Relaxed structures: Pm-3m HoMg(110) on Pm-3m MgAu(110)

3 cells of HoMg(110) on 4 of MgAu(110), with [1-11] along [001]; the film is strained by −0.2% and −0.2% in the plane and +0.2% along its normal. The learned potential PET-MAD placed the film on the substrate, for up to three pairs of terminations. DFT then relaxed up to 6 Å on each side of the interface, with the rest of the substrate held and the rest of the film rigid, and the same atoms of each slab alone.

The interface (20 Au, 15 Ho and 35 Mg atoms), relaxed in r2SCAN+rVV10:
70
Lattice="6.5066 0 0 0 9.2018 0 0 0 35.84" pbc="T T F"
Mg -0.001 0 6.599
Mg 3.253 0 6.599
Mg -0.001 4.601 6.599
Mg 3.253 4.601 6.599
Au 1.627 2.298 6.763
Au 4.88 2.298 6.763
Au 1.627 6.899 6.763
Au 4.88 6.899 6.763
Au 1.623 -0.001 8.955
Au 4.877 -0.001 8.955
Mg 3.252 2.301 8.958
Mg 6.505 2.301 8.958
Au 1.623 4.6 8.955
Au 4.877 4.6 8.955
Mg 3.252 6.902 8.958
Mg 6.505 6.902 8.958
Mg 0 0 11.251
Mg 3.253 0 11.251
Au 1.627 2.3 11.251
Au 4.88 2.3 11.251
Mg 0 4.601 11.251
Mg 3.253 4.601 11.251
Au 1.627 6.901 11.251
Au 4.88 6.901 11.251
Au 1.655 0.007 13.543
Au 4.901 0.014 13.541
Au 1.609 4.574 13.542
Au 4.855 4.582 13.547
Mg 0.001 2.295 13.642
Mg 0.002 6.895 13.585
Mg 3.255 6.895 13.622
Mg 3.256 2.294 13.655
Mg 3.3 0.02 15.819
Mg 3.211 4.563 15.822
Mg 6.409 4.665 15.797
Mg 0.103 9.123 15.792
Au 1.658 6.802 16.037
Au 4.856 6.989 16.038
Au 1.575 2.268 16.076
Au 4.94 2.311 16.081
Mg 0.005 6.882 18.292
Mg 2.009 0.711 18.439
Mg 4.502 3.847 18.442
Ho 3.259 6.881 18.474
Ho 5.271 0.771 18.573
Ho 1.24 3.785 18.574
Mg 0.007 2.275 21.133
Ho 3.26 2.275 21.137
Ho 5.496 5.359 21.099
Ho 1.031 8.396 21.1
Mg 2.236 5.37 21.171
Mg 4.292 8.383 21.173
Mg 2.177 0.742 23.765
Ho 5.43 0.742 23.765
Ho 1.093 3.81 23.765
Mg 4.346 3.81 23.765
Mg 0.008 6.877 23.765
Ho 3.262 6.877 23.765
Mg 0.014 2.273 26.406
Mg 2.183 5.34 26.406
Mg 4.352 8.407 26.406
Ho 3.264 2.272 26.498
Ho 5.433 5.339 26.498
Ho 1.095 8.406 26.498
Ho 5.441 0.736 29.023
Ho 1.103 3.803 29.023
Ho 3.272 6.87 29.023
Mg 2.191 0.737 29.186
Mg 4.36 3.804 29.186
Mg 0.022 6.871 29.186

The strained slab of Pm-3m HoMg(110) alone (15 Ho and 15 Mg atoms), relaxed in r2SCAN+rVV10:
30
Lattice="6.5066 0 0 0 9.2018 0 0 0 24" pbc="T T F"
Mg 2.188 0.734 6.594
Mg 4.357 3.801 6.594
Mg 0.019 6.869 6.594
Ho 5.441 0.734 6.884
Ho 1.103 3.801 6.884
Ho 3.272 6.869 6.884
Ho 3.272 2.268 9.264
Ho 5.44 5.335 9.264
Ho 1.103 8.403 9.264
Mg 0.018 2.268 9.43
Mg 2.187 5.335 9.43
Mg 4.356 8.403 9.43
Mg 2.183 0.737 12.003
Ho 5.437 0.737 12.003
Ho 1.099 3.804 12.003
Mg 4.352 3.804 12.003
Mg 0.015 6.871 12.003
Ho 3.268 6.871 12.003
Mg 0.021 2.267 14.644
Mg 2.19 5.335 14.644
Mg 4.359 8.402 14.644
Ho 3.271 2.266 14.736
Ho 5.44 5.333 14.736
Ho 1.102 8.401 14.736
Ho 5.447 0.73 17.261
Ho 1.109 3.797 17.261
Ho 3.278 6.865 17.261
Mg 2.197 0.731 17.423
Mg 4.366 3.798 17.423
Mg 0.028 6.866 17.423
